Relaxed structures: amorphous SiO2/HfO2 with an oxide layer of 75% C and 25% Cs

Each slab has the added oxide between SiO2 below and HfO2 above. Learned potentials melted, quenched and relaxed it. DFT then relaxed only its middle, for up to 12 steps.

A slab (C6Cs2Hf24O109Si24), relaxed in r2SCAN:
165
Lattice="10.5 0 0 0 10.5 0 0 0 31" pbc="T T F"
O 9.567 7.525 5.425
O 6.724 8.22 5.403
O 1.742 6.793 5.881
O 4.538 7.1 5.924
Si 8.147 7.855 6.193
Si 5.357 8.448 6.342
Si 0.199 6.823 6.403
O 7.968 3.675 6.573
O 10.166 5.298 6.653
Si 3.17 6.574 6.653
O 4.016 9.436 6.684
O 6.979 1.038 6.866
O 5.403 3.307 6.853
O 3.407 5.007 6.904
O 7.877 6.436 7.037
O 8.493 9.266 6.975
Si 6.842 2.643 7.201
Si 8.683 5.002 7.259
O 6.141 8.973 7.699
Si 7.304 10.127 7.686
Si 4.506 4.257 7.82
O 0.11 7.643 7.805
O 3.148 7.397 8.057
Si 3.329 9.028 8.132
O 1.824 9.548 8.382
O 5.345 5.358 8.733
O 6.963 2.756 8.811
O 3.683 3.305 8.831
O 8.854 4.557 8.832
Si 0.592 8.653 8.969
O 7.638 0.006 9.213
O 4.172 9.455 9.448
O 9.391 1.949 9.459
Si 8.34 3.193 9.541
O 10.077 9.801 9.452
Si 9.039 0.419 9.9
Si 5.304 5.745 10.338
O 0.883 7.753 10.313
Si 3.347 3.484 10.402
O 4.479 7.114 10.61
O 1.898 4.188 10.658
Si 4.534 8.719 10.83
O 4.498 4.494 11.019
O 6.775 6.022 10.986
O 3.243 2.034 11.129
O 7.941 3.463 11.058
O 5.994 9.151 11.42
O 8.86 0.438 11.475
O 9.252 6.916 11.638
Si 0.345 7.324 11.802
O 3.475 9.2 11.958
Si 1.235 4.358 12.137
O 10.238 3.77 12.243
Si 7.814 6.409 12.19
O 1.131 5.976 12.369
Si 8.652 3.647 12.485
Si 2.632 1.735 12.616
O 1.469 0.629 12.832
O 0.488 8.559 12.826
Si 8.623 0.715 13.032
Si 6.462 9.042 12.976
O 2.127 3.276 13.081
O 8.046 5.044 13.084
O 7.166 7.576 13.14
O 8.327 2.302 13.329
O 3.861 0.976 13.418
O 5.424 3.255 13.444
Si 3.734 9.828 13.443
O 7.347 10.298 13.435
Si 0.788 9.849 13.819
O 9.859 0.264 13.891
O 5.141 9.151 13.944
C 4.997 4.163 14.001
O 2.508 9.402 14.397
O 4.571 5.082 14.562
O 0.458 9.434 15.415
O 9.266 3.804 15.693
O 1.474 5.196 15.835
C 8.231 3.312 15.871
O 7.203 2.814 16.029
O 8.393 8.798 15.974
Cs 1.473 2.299 16.253
O 4.689 1.748 16.396
C 8.868 9.767 16.401
Cs 5.619 7.27 16.481
C 2.346 5.657 16.554
O 2.632 6.957 16.601
C 5.422 0.915 16.659
Hf 1.816 8.797 16.651
O 6.185 0.081 16.904
O 9.213 0.263 16.9
O 3.079 4.915 17.353
O 3.149 10.01 17.425
O 7.226 5.23 17.681
O 0.698 8.925 18.265
C 8.152 5.099 18.428
O 8.895 4.007 18.574
O 8.671 6.097 19.187
O 4.782 6.238 19.249
O 8.356 8.914 19.214
O 1.472 0.755 19.326
O 8.471 0.971 19.346
O 5.107 1.065 19.314
O 1.442 3.63 19.314
O 1.426 6.24 19.328
O 5.131 8.999 19.284
Hf 3.18 5.121 19.405
Hf 3.455 10.309 19.36
Hf 10.107 10.115 19.49
Hf 10.407 4.869 19.74
Hf 6.772 10.14 19.7
O 3.626 3.535 20.523
O 6.803 3.381 20.606
O 2.992 8.751 20.575
Hf 5.035 7.466 20.748
Hf 1.481 2.158 20.763
Hf 8.422 2.305 20.845
Hf 8.354 7.5 20.8
Hf 5.144 2.354 20.873
Hf 1.451 7.558 20.876
O 10.267 8.703 20.908
O 10.134 3.42 21.057
O 10.285 0.905 21.248
O 3.243 1.018 21.24
O 6.763 8.764 21.155
O 6.786 0.9 21.336
O 3.18 6.233 21.284
O 10.203 6.176 21.303
O 6.743 6.302 21.273
O 1.484 2.096 22.941
O 4.996 2.098 22.938
O 8.489 2.103 22.938
O 1.493 7.346 22.933
O 4.988 7.348 22.936
O 8.488 7.351 22.933
O 1.49 4.816 23.129
O 4.989 4.819 23.126
O 8.489 4.824 23.133
O 1.487 10.069 23.131
O 4.989 10.07 23.135
O 8.488 10.074 23.129
Hf 3.238 0.683 23.421
Hf 6.739 0.689 23.423
Hf 10.238 0.689 23.422
Hf 3.239 5.935 23.416
Hf 6.738 5.937 23.416
Hf 10.24 5.935 23.416
Hf 1.488 3.35 24.524
Hf 4.99 3.351 24.52
Hf 8.489 3.351 24.525
Hf 1.487 8.596 24.519
Hf 4.988 8.598 24.522
Hf 8.487 8.601 24.518
O 3.241 2.054 24.891
O 6.743 2.056 24.898
O 10.236 2.055 24.899
O 3.24 4.496 24.946
O 6.736 4.499 24.945
O 10.24 4.498 24.948
O 3.239 7.302 24.891
O 6.737 7.305 24.89
O 10.241 7.305 24.887
O 3.235 9.745 24.95
O 6.739 9.747 24.948
O 10.236 9.746 24.946

A slab (C6Cs2Hf24O109Si24), relaxed in r2SCAN:
165
Lattice="10.5 0 0 0 10.5 0 0 0 31" pbc="T T F"
O 8.241 4.316 5.485
O 5.349 4.508 5.617
O 0.232 5.026 5.604
O 10.277 2.437 6.006
O 2.716 5.594 6.018
O 0.695 7.567 6.074
Si 9.689 3.949 6.19
Si 6.854 4.629 6.299
O 0.072 10.287 6.253
O 8.18 1.117 6.447
Si 1.188 6.043 6.421
O 2.595 9.152 6.433
Si 3.985 4.705 6.543
O 5.634 1.477 6.666
Si 0.996 9.025 6.741
Si 9.772 1.103 6.804
O 3.477 3.138 6.781
O 6.851 6.189 6.809
O 5.046 8.304 7.246
Si 7.044 1.832 7.361
Si 4.295 1.884 7.478
O 6.988 3.467 7.451
Si 3.743 9.258 7.582
Si 5.669 6.847 7.748
O 3.729 0.395 7.796
O 9.613 4.097 7.817
O 4.532 5.652 7.793
O 0.929 5.877 8.033
O 0.747 9.041 8.352
O 9.845 1.242 8.456
O 7.288 1.22 8.857
O 4.702 2.615 8.863
Si 10.188 5.199 8.856
O 3.22 8.6 8.976
O 8.946 6.193 9.14
O 6.398 7.083 9.174
Si 8.713 1.273 9.649
Si 1.737 8.796 9.601
O 2.64 4.07 9.948
Si 7.68 6.624 10.046
Si 3.964 3.152 10.159
O 0.169 4.57 10.277
O 1.206 7.501 10.402
O 8.622 2.572 10.641
O 8.985 0.068 10.72
O 1.786 10.021 10.664
O 3.526 1.819 10.971
O 8.182 7.848 10.972
O 4.904 4.017 11.127
Si 1.537 4.346 11.118
O 7.254 5.469 11.095
Si 1.225 7.168 11.993
O 1.786 5.652 12.069
Si 8.103 2.642 12.19
O 1.589 3.059 12.16
Si 9.219 0.017 12.337
Si 1.736 9.917 12.287
Si 2.889 2.07 12.441
O 6.505 2.404 12.361
Si 8.689 7.775 12.505
Si 5.32 3.497 12.612
O 10.224 7.267 12.585
O 5.285 9.441 12.585
Si 7.375 5.286 12.712
O 2.096 8.373 12.694
O 0.236 10.245 12.733
O 8.474 4.078 12.851
O 2.587 0.59 13.009
O 8.801 1.425 13.004
O 8.433 9.282 13.046
O 4.023 2.833 13.326
O 5.963 4.795 13.329
O 7.842 6.686 13.358
C 5.491 9.827 13.652
O 5.708 10.238 14.707
O 2.221 6.379 14.825
Cs 0.196 4.089 15.274
C 2.881 7.038 15.523
O 7.657 3.845 15.881
O 6.785 7.584 16.101
C 7.861 7.176 16.222
O 3.538 7.725 16.18
O 2.909 0.573 16.335
O 8.966 6.831 16.286
Cs 8.576 0.603 16.374
O 1.167 9.569 16.532
C 2.022 10.363 16.472
O 3.152 3.898 16.625
C 7.075 3.86 16.969
O 0.421 2.02 17.19
O 6.714 2.728 17.534
C 2.427 4.206 17.529
O 1.625 5.254 17.537
O 6.837 4.973 17.62
O 2.367 3.494 18.681
O 7.159 0.264 19.049
Hf 0.711 2.015 19.02
O 1.929 0.27 19.063
O 4.669 0.329 19.127
O 9.896 0.264 19.13
O 4.688 7.42 19.113
O 9.935 7.423 19.133
O 1.924 7.521 19.121
O 7.173 7.504 19.093
O 10.15 3.981 19.172
Hf 5.899 1.986 19.269
O 4.989 3.892 19.269
Hf 0.712 5.815 19.346
Hf 5.939 5.768 19.316
Hf 5.996 9.132 19.566
Hf 0.768 9.157 19.559
O 7.504 2.354 20.421
O 7.52 5.443 20.512
Hf 3.275 0.42 20.634
Hf 8.577 0.422 20.601
Hf 3.449 3.809 20.617
O 2.243 5.51 20.618
Hf 3.332 7.381 20.625
Hf 8.568 7.385 20.612
Hf 8.857 3.867 20.691
O 2.237 2.187 20.756
O 7.442 9.15 20.976
O 2.187 9.152 21.007
O 4.772 2.072 21.079
O 9.943 2.085 21.078
O 4.749 5.705 21.085
O 9.993 5.703 21.117
O 4.71 9.106 21.117
O 9.947 9.116 21.117
O 3.572 0.379 22.762
O 8.822 0.381 22.764
O 3.574 3.885 22.763
O 8.823 3.879 22.764
O 3.573 7.38 22.763
O 8.822 7.383 22.763
O 0.849 0.379 22.96
O 6.102 0.381 22.96
O 0.853 3.88 22.959
O 6.101 3.88 22.961
O 0.851 7.376 22.96
O 6.101 7.382 22.958
Hf 4.99 2.13 23.244
Hf 10.238 2.13 23.246
Hf 4.988 5.631 23.246
Hf 10.238 5.628 23.246
Hf 4.988 9.131 23.245
Hf 10.237 9.127 23.245
Hf 2.324 0.378 24.347
Hf 2.326 3.879 24.349
Hf 2.325 7.377 24.349
Hf 7.574 7.38 24.348
Hf 7.576 0.38 24.351
Hf 7.575 3.88 24.35
O 3.622 2.131 24.715
O 8.872 2.133 24.721
O 3.621 5.633 24.722
O 8.869 5.631 24.718
O 3.622 9.13 24.72
O 8.873 9.13 24.722
O 1.18 2.13 24.772
O 6.43 2.13 24.775
O 1.179 5.628 24.776
O 6.428 5.632 24.773
O 1.181 9.128 24.77
O 6.431 9.133 24.772

A slab (C6Cs2Hf24O109Si24), relaxed in r2SCAN:
165
Lattice="10.5 0 0 0 10.5 0 0 0 30" pbc="T T F"
O 6.974 1.133 5.053
O 4.211 0.313 5.234
O 9.504 0.503 5.244
O 8.792 3.213 5.243
O 1.548 0.157 5.278
Si 8.408 1.641 5.642
O 10.424 8.464 5.771
Si 5.689 0.572 5.904
Si 2.854 0.858 5.95
O 9.564 5.928 5.891
Si 0.152 10.073 5.937
O 3.076 2.492 6.025
Si 8.686 4.574 6.189
O 7.142 5.053 6.17
O 6.045 9.573 6.398
Si 9.586 7.378 6.669
O 4.683 4.481 6.787
O 8.088 7.968 6.768
O 5.433 1.809 6.941
Si 4.251 2.934 7.086
Si 5.97 5.375 7.234
O 8.391 1.663 7.277
O 5.741 6.997 7.313
Si 6.633 8.383 7.311
O 2.651 0.529 7.56
O 0.504 2.255 7.615
O 0.215 10.229 7.573
O 9.149 4.119 7.682
Si 9.465 2.589 8.079
Si 1.196 0.878 8.194
O 10.138 7.206 8.202
O 3.826 2.789 8.626
O 6.43 4.784 8.67
O 1.72 5.088 8.651
O 6.766 9.087 8.753
O 2.275 7.526 8.942
Si 0.976 6.512 8.991
Si 2.914 4.071 9.355
O 9.167 2.235 9.639
O 1.361 1.081 9.788
O 4.083 5.137 9.864
O 3.6 9.784 9.873
Si 5.703 5.296 10.034
Si 2.404 8.658 10.093
O 6.311 6.784 10.229
Si 6.958 8.28 10.165
O 0.824 9.084 10.219
O 2.029 3.393 10.469
O 0.298 6.639 10.519
O 8.561 8.221 10.49
O 5.432 1.881 10.88
Si 10.155 8.135 10.879
Si 9.246 1.997 11.249
O 5.963 9.038 11.199
Si 1.569 1.889 11.254
O 6.132 4.448 11.344
Si 4.376 9.342 11.279
O 3.226 8.142 11.482
O 9.214 0.453 11.813
O 0.136 2.634 11.775
Si 6.348 2.908 11.782
O 7.923 2.676 11.919
O 1.272 0.436 12.248
Si 4.446 1.56 12.194
O 2.971 2.132 12.178
O 8.713 5.693 12.273
O 10.246 8.621 12.433
O 4.349 10.465 12.445
Si 10.402 10.253 12.73
C 8.081 6.508 12.797
Cs 1.511 5.246 13.05
O 5.476 2.471 13.15
O 7.443 7.342 13.296
O 4.516 6.218 14.131
O 6.389 4.838 14.217
C 5.453 5.529 14.185
O 6.795 10.267 14.152
O 10.173 10.409 14.339
O 2.545 9.109 14.543
C 2.857 10.204 14.775
C 6.626 9.387 14.896
O 3.209 0.793 15.013
O 9.507 5.383 14.958
O 10.478 3.383 15.534
O 6.434 8.527 15.653
Cs 7.147 2.34 15.821
C 9.906 4.53 15.782
O 10.073 8.25 15.888
Si 10.17 9.89 15.885
O 7.316 6.063 16.479
O 0.984 10.424 16.706
O 8.874 10.394 16.72
O 5.374 5.116 17.031
Hf 9.162 6.952 17
O 9.722 4.779 17.089
O 1.994 4.657 17.248
C 6.423 5.784 17.308
Hf 0.867 3.095 17.462
O 2.425 1.994 18.271
O 8.171 8.156 18.258
O 10.113 1.612 18.534
O 0.005 6.844 18.497
O 6.953 0.935 18.574
O 6.524 6.114 18.583
Hf 1.4 0.204 18.673
O 3.347 6.693 18.698
Hf 8.547 10.29 18.745
Hf 1.583 5.642 18.942
Hf 4.656 5.14 19.095
O 5.173 3.251 19.306
O 0.469 3.972 19.289
O 2.721 9.479 19.339
O 10.433 9.547 19.342
O 8.109 3.521 19.951
O 2.971 4.348 19.951
O 5.321 8.787 19.981
Hf 6.674 2.105 20.111
Hf 6.913 7.645 20.125
Hf 3.294 2.364 20.171
Hf 3.572 8.013 20.239
Hf 9.801 2.656 20.274
Hf 9.993 7.806 20.282
O 8.265 9.042 20.511
O 1.525 1.324 20.617
O 8.517 1.081 20.679
O 5.07 6.282 20.699
O 8.55 6.453 20.702
O 1.42 6.811 20.681
O 4.865 1.22 20.754
O 3.22 2.393 22.342
O 6.731 2.391 22.344
O 10.228 2.393 22.345
O 3.224 7.641 22.337
O 6.732 7.641 22.338
O 10.226 7.641 22.338
O 3.226 5.113 22.537
O 6.724 5.111 22.533
O 10.223 5.112 22.537
O 3.222 10.364 22.536
O 6.728 10.363 22.534
O 10.225 10.365 22.539
Hf 1.474 0.98 22.828
Hf 4.975 0.977 22.821
Hf 8.476 0.982 22.826
Hf 1.474 6.227 22.819
Hf 4.976 6.228 22.822
Hf 8.475 6.229 22.82
Hf 3.223 3.641 23.928
Hf 6.724 3.644 23.927
Hf 10.224 3.642 23.93
Hf 3.224 8.889 23.923
Hf 6.727 8.892 23.924
Hf 10.224 8.889 23.925
O 1.476 2.345 24.304
O 4.971 2.346 24.292
O 8.479 2.347 24.303
O 1.477 7.592 24.294
O 4.976 7.596 24.292
O 8.478 7.595 24.295
O 4.975 10.037 24.346
O 1.473 4.789 24.351
O 4.976 4.789 24.354
O 8.471 4.79 24.351
O 1.474 10.035 24.354
O 8.474 10.039 24.353

A slab (C6Cs2Hf24O109Si24), relaxed in r2SCAN:
165
Lattice="10.5 0 0 0 10.5 0 0 0 30" pbc="T T F"
O 3.003 5.303 5.016
O 2.218 7.992 5.05
O 0.328 6.162 5.25
O 0.389 10.054 5.287
O 3.007 0.001 5.579
O 3.948 2.685 5.57
Si 1.937 6.441 5.555
O 8.006 0.011 5.708
O 5.602 4.932 5.797
O 9.13 8.247 5.776
Si 1.809 9.397 5.812
Si 4.059 4.326 5.862
O 8.254 5.712 6.014
Si 9.542 6.713 6.128
Si 9.46 9.825 6.071
Si 3.913 1.186 6.289
O 5.473 0.71 6.445
Si 6.841 5.403 6.794
Si 6.946 0.243 6.951
O 2.064 6.485 7.18
O 3.537 4.511 7.343
O 1.465 8.93 7.375
O 6.519 6.773 7.617
O 9.767 10.467 7.561
O 3.166 1.264 7.734
O 10.076 6.903 7.654
O 7.048 4.171 7.849
O 6.835 9.361 7.821
O 7.665 1.368 7.902
Si 1.074 7.456 8.015
Si 9.141 1.09 8.577
Si 6.793 7.977 8.676
O 10.055 2.446 8.812
Si 3.454 4.216 8.889
Si 3.033 0.565 9.173
O 2.08 3.404 9.155
O 4.845 3.463 9.176
O 3.595 9.542 9.207
Si 6.4 3.842 9.303
O 1.171 7.295 9.609
O 8.089 7.763 9.642
O 3.486 5.577 9.746
Si 0.575 3.318 9.767
O 5.61 8.07 9.775
O 1.587 0.541 9.928
O 8.951 0.368 10.001
O 0.065 4.843 10.014
O 4.016 1.396 10.15
O 6.519 5.229 10.139
O 7.026 2.671 10.25
Si 4.381 8.84 10.442
Si 0.592 6.225 10.714
O 0.737 2.609 11.221
Si 3.412 6.171 11.247
Si 8.386 7.65 11.245
O 3.495 7.775 11.24
O 9.834 6.934 11.44
Si 1.268 1.09 11.456
Si 8.951 0.179 11.6
O 4.781 9.927 11.601
Si 4.223 0.962 11.679
Si 6.341 5.417 11.739
O 1.861 5.868 11.711
Si 6.859 2.475 11.882
O 8.405 9.157 11.905
O 7.245 6.755 12.048
O 0.014 0.279 12.102
O 4.733 5.632 12.073
O 7.979 1.336 12.243
O 2.69 1.021 12.309
O 5.38 1.878 12.338
O 6.88 4.029 12.428
O 10.066 3.106 13.914
C 9.784 4.223 14.046
O 9.547 5.357 14.142
Cs 6.423 8.485 14.737
O 3.042 6.348 14.915
O 7.317 2.727 14.988
C 2.669 5.259 15.087
O 2.26 4.177 15.226
O 8.982 10.231 15.456
C 9.872 0.431 15.733
Cs 4.694 1.562 15.909
O 0.299 1.074 15.983
C 7.706 2.958 16.136
O 5.759 6.151 16.142
O 7.937 4.189 16.599
O 3.951 9.018 16.577
O 4.691 4.307 16.837
O 1.73 8.62 16.862
O 7.918 2.05 17.021
C 5.424 5.361 16.995
C 2.965 8.436 17.114
O 3.268 7.692 18.169
O 5.75 5.502 18.311
O 2.776 2.589 18.541
O 10.062 2.586 18.54
O 9.675 7.913 18.544
O 6.298 0.015 18.616
Hf 8.299 3.656 18.573
O 9.949 5.071 18.599
O 6.402 8.008 18.574
O 9.766 10.382 18.59
O 2.718 5.128 18.69
O 2.808 10.212 18.742
O 6.257 2.978 18.793
Hf 0.889 9.165 18.79
Hf 4.7 9.185 18.939
Hf 4.427 3.83 18.959
Hf 8.058 9.124 19.045
Hf 1.109 3.811 19.057
Hf 9.774 6.465 20.023
Hf 2.807 1.198 20.13
Hf 9.864 1.26 20.12
Hf 6.325 1.399 20.124
Hf 2.842 6.495 20.12
Hf 6.325 6.535 20.065
O 1.155 7.63 20.061
O 8.163 2.354 20.241
O 7.948 5.139 20.261
O 4.542 7.68 20.32
O 4.486 2.354 20.416
O 1.114 2.395 20.506
O 8.05 7.66 20.456
O 1.002 10.335 20.542
O 4.59 5.129 20.569
O 1.046 5.151 20.62
O 4.602 10.368 20.59
O 8.068 10.373 20.605
O 2.806 1.014 22.242
O 6.303 1.014 22.239
O 9.804 1.016 22.239
O 2.806 6.261 22.226
O 6.309 6.265 22.225
O 9.813 6.262 22.223
O 2.809 3.732 22.425
O 6.308 3.735 22.418
O 9.808 3.734 22.423
O 2.807 8.986 22.43
O 6.306 8.988 22.434
O 9.809 8.988 22.427
Hf 1.059 4.849 22.706
Hf 4.558 4.851 22.704
Hf 8.058 4.852 22.704
Hf 1.058 10.103 22.721
Hf 4.557 10.104 22.726
Hf 8.058 10.104 22.723
Hf 2.808 2.267 23.824
Hf 6.307 2.27 23.819
Hf 9.806 2.268 23.821
Hf 2.807 7.51 23.814
Hf 6.308 7.512 23.815
Hf 9.809 7.511 23.811
O 1.053 0.969 24.196
O 4.559 0.972 24.199
O 8.055 0.974 24.195
O 1.058 3.412 24.239
O 4.559 3.416 24.24
O 8.055 3.418 24.238
O 1.057 6.213 24.182
O 4.561 6.218 24.177
O 8.06 6.219 24.177
O 1.058 8.655 24.243
O 4.554 8.659 24.248
O 8.061 8.66 24.244

A slab (C6Cs2Hf24O109Si24), relaxed in r2SCAN:
165
Lattice="10.5 0 0 0 10.5 0 0 0 30" pbc="T T F"
O 5.545 3.432 5.126
O 0.218 3.483 5.121
O 7.656 1.917 5.195
O 2.867 2.865 5.159
O 0.972 0.906 5.258
O 0.403 8.743 5.315
O 8.999 10.304 5.314
O 10.279 6.094 5.432
O 8.203 4.44 5.53
Si 1.363 2.436 5.648
Si 7.058 3.302 5.743
O 2.228 7.192 5.844
Si 0.024 10.211 5.836
Si 9.795 4.607 5.882
Si 4.264 2.882 6.005
Si 7.805 0.562 6.059
Si 0.621 7.326 6.055
O 6.435 10.212 6.055
O 4.045 9.175 6.305
O 4.459 1.349 6.534
Si 5.028 10.358 6.838
Si 3.308 7.849 6.853
O 4.31 6.599 7.143
O 1.403 2.57 7.27
O 6.815 3.069 7.314
O 4.238 3.925 7.263
O 10.083 4.404 7.493
O 0.079 10.281 7.473
O 8.265 0.832 7.605
O 0.199 7.421 7.639
O 2.075 5.135 7.675
Si 3.682 5.298 7.896
Si 1.043 3.939 8.069
O 2.537 8.238 8.242
O 5.268 10.115 8.417
Si 9.358 0.05 8.526
Si 6.481 3.186 8.873
Si 1.144 7.736 8.917
O 8.614 9.183 8.912
O 6.512 4.763 9.208
O 5.081 2.498 9.357
O 3.933 5.564 9.474
O 1.176 3.557 9.609
O 7.566 7.034 9.735
O 9.862 0.862 9.826
O 7.595 2.52 9.856
O 1.278 6.439 9.896
Si 5.122 9.631 9.946
O 0.606 8.852 9.966
O 4.468 8.163 10.06
Si 7.89 8.544 10.187
Si 6.985 5.708 10.416
Si 4.313 6.657 10.623
O 6.611 9.455 10.585
O 4.273 0.303 10.684
Si 4.558 1.908 10.789
Si 1.669 3.308 11.127
O 3.207 2.722 11.209
O 8.164 4.991 11.344
O 5.697 6.147 11.301
Si 10.062 1.086 11.43
O 8.896 8.453 11.441
Si 7.389 2.458 11.466
Si 1.612 6.299 11.499
Si 10.496 8.719 11.487
O 0.654 2.222 11.745
O 3.168 6.677 11.744
O 5.851 2.026 11.806
O 1.473 4.732 11.896
O 8.598 1.536 12.025
O 7.357 4.012 12.095
O 0.112 10.211 12.118
O 0.702 7.451 12.22
Cs 5.78 5.856 14.572
O 2.448 2.55 14.669
O 7.419 2.079 14.804
C 8.577 2.155 14.908
C 3.143 3.414 14.873
O 7.392 8.782 14.874
O 9.736 2.127 14.967
O 2.967 6.913 15.223
C 8.441 9.141 15.219
O 8.313 4.705 15.535
O 9.486 9.513 15.557
O 1.192 5.745 16.001
C 2.315 6.383 16.101
C 8.909 5.071 16.544
O 4.531 0.559 16.663
O 8.838 6.313 17.005
C 5.605 0.587 17.106
O 5.94 6.84 17.247
O 9.659 4.241 17.26
Cs 1.353 0.641 17.386
O 2.718 6.379 17.406
O 6.698 0.594 17.493
O 2.176 3.486 17.971
Hf 1.055 5.023 18.015
Hf 4.452 7.101 18.49
Hf 7.617 7.115 18.483
O 3.342 8.775 18.914
O 8.959 8.442 19.238
O 6.013 8.198 19.269
O 4.633 2.126 19.387
O 9.702 2.154 19.38
O 7.396 5.411 19.437
O 4.668 5.383 19.537
O 10.056 5.364 19.479
Hf 3.284 3.568 19.755
Hf 8.725 3.807 19.794
O 2.013 5.284 19.883
O 1.108 10.313 20.407
O 1.925 2.562 20.727
Hf 2.787 9.102 20.719
O 1.283 7.704 20.846
Hf 10.039 8.895 20.832
O 6.692 0.087 20.921
O 6.986 3.33 20.858
Hf 0.223 1.663 21.02
Hf 5.596 1.684 21.04
Hf 5.971 5.179 21.063
Hf 0.53 5.809 21.156
Hf 5.963 8.728 21.214
O 4.122 7.653 21.392
O 4.102 0.037 21.514
O 9.733 3.729 21.512
O 6.768 6.974 21.51
O 9.395 0.145 21.607
O 4.405 3.703 21.564
O 9.494 7.087 21.613
O 0.172 1.911 23.194
O 5.421 1.911 23.192
O 0.174 5.412 23.195
O 5.423 5.413 23.194
O 0.173 8.911 23.193
O 5.423 8.911 23.194
O 2.894 1.909 23.388
O 8.145 1.909 23.387
O 2.894 5.408 23.389
O 8.145 5.408 23.389
O 2.895 8.907 23.389
O 8.144 8.908 23.389
Hf 4.008 0.158 23.676
Hf 9.258 0.158 23.676
Hf 4.008 3.658 23.677
Hf 9.26 3.658 23.677
Hf 4.009 7.158 23.678
Hf 9.259 7.159 23.677
Hf 1.422 1.907 24.777
Hf 6.672 1.907 24.777
Hf 1.422 5.407 24.78
Hf 6.673 5.407 24.779
Hf 1.423 8.905 24.779
Hf 6.673 8.906 24.777
O 5.377 3.661 25.149
O 0.127 0.16 25.151
O 2.568 0.156 25.2
O 5.376 0.162 25.15
O 7.818 0.156 25.2
O 0.126 3.661 25.151
O 2.568 3.657 25.203
O 7.819 3.657 25.202
O 0.126 7.162 25.153
O 2.567 7.154 25.202
O 5.376 7.161 25.153
O 7.817 7.156 25.201

A slab (C6Cs2Hf24O109Si24), relaxed in r2SCAN:
165
Lattice="10.5 0 0 0 10.5 0 0 0 30" pbc="T T F"
O 1.528 5.65 5.083
O 10.086 7.745 5.182
O 4.692 8.739 5.223
O 2.846 0.21 5.331
O 2.357 2.89 5.284
O 7.409 8.107 5.27
O 0.362 1.265 5.358
O 3.949 4.829 5.707
O 2.122 8.178 5.702
Si 1.901 1.433 5.846
Si 2.369 4.428 5.838
Si 0.961 7.053 5.764
O 8.904 10.155 5.752
Si 8.849 8.543 5.903
Si 3.306 9.261 5.93
O 8.444 2.309 5.983
O 6.804 4.389 5.996
Si 5.981 8.136 6.034
Si 9.491 1.085 6.203
Si 5.364 5.053 6.477
O 5.612 6.641 6.517
Si 8.04 3.655 6.807
O 9.398 4.539 7.059
O 1.598 4.3 7.293
O 0.579 6.617 7.281
O 6.166 9.104 7.342
O 1.927 1.31 7.479
O 8.875 8.168 7.477
O 3.611 9.394 7.529
O 9.86 1.13 7.791
Si 0.256 5.11 7.797
O 5.057 4.369 7.908
O 7.438 3.297 8.284
Si 4.966 9.235 8.42
Si 0.757 1.27 8.595
Si 6.181 4.033 9.013
Si 8.809 8.55 9.003
O 5.177 0.162 9.182
O 8.385 10.084 9.29
O 10.487 5.154 9.37
O 4.99 7.865 9.422
O 0.87 0.017 9.634
O 6.564 5.467 9.642
O 1.036 2.483 9.659
O 10.201 8.108 9.692
O 7.695 7.724 9.828
O 2.502 4.843 9.869
O 5.125 3.151 10.009
Si 5.599 6.621 10.366
Si 5.373 1.127 10.495
O 6.98 1.409 10.606
Si 3.815 4.193 10.634
Si 1.062 5.155 10.58
Si 8.066 0.227 10.752
O 4.503 5.591 11.009
Si 0.476 0.115 11.227
Si 1.526 2.651 11.25
Si 0.016 7.804 11.248
O 9.465 0.71 11.362
O 1.03 6.564 11.373
O 3.087 3.054 11.478
Si 7.656 7.965 11.459
O 4.496 0.821 11.695
O 0.692 3.992 11.66
O 7.483 9.55 11.722
O 6.295 7.169 11.75
O 0.678 9.142 11.853
O 1.35 1.236 11.986
O 9.101 7.438 11.995
O 5.472 3.47 12.928
C 4.908 2.746 13.64
Cs 3.665 9.538 13.913
O 2.671 4.315 14.25
O 4.42 2.002 14.378
O 7.922 8.207 14.444
O 0.602 9.382 14.731
Cs 0.006 5.802 14.913
O 1.478 2.747 15.239
C 2.332 3.809 15.304
C 8.301 8.829 15.364
O 7.092 1.535 15.539
O 3.79 7.223 15.71
C 0.929 10.103 15.7
O 0.16 0.711 15.936
C 6.633 2.525 15.931
O 6.105 3.541 16.216
O 8.686 9.442 16.279
Si 0.462 2.238 16.477
O 2.636 4.229 16.46
O 1.946 9.904 16.474
O 9.68 3.21 16.581
C 4.283 7.765 16.68
O 5.37 8.488 16.673
O 1.188 2.287 17.92
O 3.67 7.729 17.896
O 0.419 7.887 18.247
O 4.163 2.646 18.318
O 7.452 2.695 18.34
O 7.521 5.199 18.311
O 7.622 7.952 18.348
O 0.54 4.959 18.403
O 4.054 10.265 18.448
O 7.535 10.45 18.401
Hf 9.15 3.955 18.489
O 4.14 5.162 18.455
Hf 2.163 9.225 18.544
O 0.428 10.367 18.54
Hf 2.459 3.907 18.579
Hf 5.909 9.22 18.588
Hf 5.792 3.869 18.769
Hf 9.28 9.113 18.81
Hf 4.07 1.274 19.848
O 9.455 2.453 19.816
Hf 0.534 6.5 19.798
Hf 7.539 6.554 19.847
Hf 0.654 1.324 19.889
Hf 7.559 1.326 19.869
Hf 3.973 6.563 19.865
O 5.669 7.711 19.906
O 2.289 7.734 19.977
O 2.326 2.504 20.107
O 5.801 2.463 20.227
O 9.312 7.687 20.222
O 2.302 5.208 20.281
O 5.851 5.199 20.346
O 9.242 5.182 20.259
O 2.292 10.441 20.284
O 5.83 10.455 20.314
O 9.225 10.451 20.377
O 0.541 1.096 21.983
O 4.042 1.095 21.985
O 7.545 1.097 21.984
O 0.544 6.344 21.982
O 4.043 6.345 21.98
O 7.543 6.347 21.982
O 0.547 3.819 22.178
O 4.045 3.818 22.179
O 7.545 3.82 22.178
O 0.549 9.07 22.18
O 4.045 9.068 22.18
O 7.545 9.07 22.179
Hf 2.296 4.933 22.466
Hf 5.795 4.934 22.466
Hf 9.296 4.933 22.465
Hf 2.298 10.183 22.47
Hf 5.795 10.184 22.469
Hf 9.297 10.183 22.467
Hf 0.546 2.347 23.567
Hf 4.046 2.348 23.569
Hf 7.546 2.348 23.567
Hf 0.547 7.597 23.566
Hf 4.045 7.596 23.567
Hf 7.544 7.597 23.566
O 2.293 1.055 23.939
O 5.795 1.055 23.939
O 9.296 1.051 23.939
O 2.297 6.304 23.936
O 5.794 6.304 23.936
O 9.294 6.301 23.937
O 2.296 3.496 23.996
O 5.796 3.495 23.993
O 9.296 3.493 23.99
O 2.296 8.745 23.998
O 5.795 8.745 23.995
O 9.296 8.742 23.99
